Relaxed structures: I-42d CuInSe2(101) on Imma SiB3(010)

3 cells of CuInSe2(101) on 2 of SiB3(010), with [1-3-1] along [101]; the film is strained by −3.8% and −4.4% in the plane and +4.5% along its normal. The learned potential PET-MAD placed the film on the substrate, for up to three pairs of terminations. DFT then relaxed up to 6 Å on each side of the interface, with the rest of the substrate held and the rest of the film rigid, and the same atoms of each slab alone.

The strained slab of I-42d CuInSe2(101) alone (30 Cu, 30 In and 60 Se atoms), relaxed in r2SCAN+rVV10:
120
Lattice="6.1996 8.3524 0 -6.1996 8.3524 0 0 0 40.32" pbc="T T F"
Se 0.707 0.973 7.058
Se 0.707 6.541 7.058
Se 0.707 12.109 7.058
Cu 2.077 8.113 7.866
Cu -4.122 10.897 7.865
Cu 2.077 13.681 7.865
Cu -0.476 2.314 8.524
Cu -0.477 7.882 8.524
Cu -0.476 13.451 8.524
Se -2.74 6.883 8.764
Se 3.46 9.667 8.764
Se -2.74 12.451 8.764
In 1.378 5.583 9.37
In -4.822 8.368 9.37
In 1.377 11.152 9.37
Se -0.395 3.867 10.256
Se -0.395 9.435 10.256
Se -0.395 15.004 10.256
In -2.364 5.44 10.906
In 3.836 8.224 10.906
In -2.364 11.008 10.906
Se 1.887 6.744 11.678
Se -4.312 9.528 11.678
Se 1.887 12.313 11.678
Cu 0.127 2.66 12.251
Cu 0.127 8.229 12.251
Cu 0.127 13.797 12.251
Se -1.788 6.978 12.91
Se 4.412 9.762 12.91
Se -1.788 12.546 12.91
Cu 2.543 5.489 13.594
Cu -3.656 8.274 13.594
Cu 2.543 11.058 13.594
Se 0.786 3.981 14.115
Se 0.786 9.549 14.115
Se 0.786 15.117 14.115
In -1.157 5.46 14.917
In 5.042 8.244 14.917
In -1.157 11.028 14.917
Se 3.186 6.598 15.616
Se -3.014 9.382 15.616
Se 3.186 12.166 15.616
In 1.329 2.678 16.309
In 1.329 8.247 16.309
In 1.329 13.815 16.309
Se -0.616 1.197 17.109
Se -0.616 6.765 17.109
Se -0.616 12.333 17.109
Cu 3.818 5.479 17.637
Cu -2.382 8.263 17.637
Cu 3.818 11.047 17.637
Se 1.946 4.194 18.32
Se -4.254 6.978 18.32
Se 1.946 9.762 18.32
Cu 0.078 5.489 19.005
Cu -6.122 8.274 19.005
Cu 0.078 11.058 19.005
Se -1.68 3.981 19.526
Se 4.52 6.765 19.526
Se -1.68 9.549 19.526
In -3.623 5.46 20.328
In 2.577 8.244 20.328
In -3.623 11.028 20.328
Se 0.72 1.03 21.027
Se 0.72 6.598 21.027
Se 0.72 12.166 21.027
In -1.137 2.678 21.72
In -1.137 8.247 21.72
In -1.137 13.815 21.72
Se -3.082 6.765 22.519
Se 3.118 9.549 22.519
Se -3.082 12.333 22.519
Cu 1.352 5.479 23.048
Cu -4.848 8.263 23.048
Cu 1.352 11.047 23.048
Se -0.52 4.194 23.731
Se -0.52 9.762 23.731
Se -0.52 15.331 23.731
Cu -2.388 5.489 24.415
Cu 3.812 8.274 24.415
Cu -2.388 11.058 24.415
Se 2.054 6.765 24.936
Se -4.145 9.549 24.936
Se 2.054 12.333 24.936
In 0.111 2.676 25.739
In 0.111 8.244 25.739
In 0.111 13.812 25.739
Se -1.746 6.598 26.437
Se 4.454 9.382 26.437
Se -1.746 12.166 26.437
In 2.597 5.463 27.131
In -3.603 8.247 27.131
In 2.597 11.031 27.131
Se 0.617 4.012 27.916
Se 0.617 9.58 27.916
Se 0.617 15.148 27.916
Cu -1.207 5.436 28.472
Cu 4.993 8.22 28.472
Cu -1.207 11.005 28.472
Se -3.111 4.197 29.159
Se 3.089 6.981 29.159
Se -3.111 9.765 29.159
Cu 1.308 2.865 29.907
Cu 1.308 8.433 29.907
Cu 1.308 14.001 29.907
Se -0.562 1.367 30.213
Se -0.562 6.935 30.213
Se -0.562 12.503 30.213
In 3.58 5.424 31.208
In -2.619 8.208 31.208
In 3.581 10.993 31.208
In -0.231 5.056 31.883
In -0.231 10.624 31.883
In -0.231 16.192 31.883
Se 1.891 3.706 32.049
Se -4.309 6.49 32.049
Se 1.891 9.275 32.049
Se -2.049 4.056 33.256
Se 4.15 6.84 33.256
Se -2.049 9.624 33.256
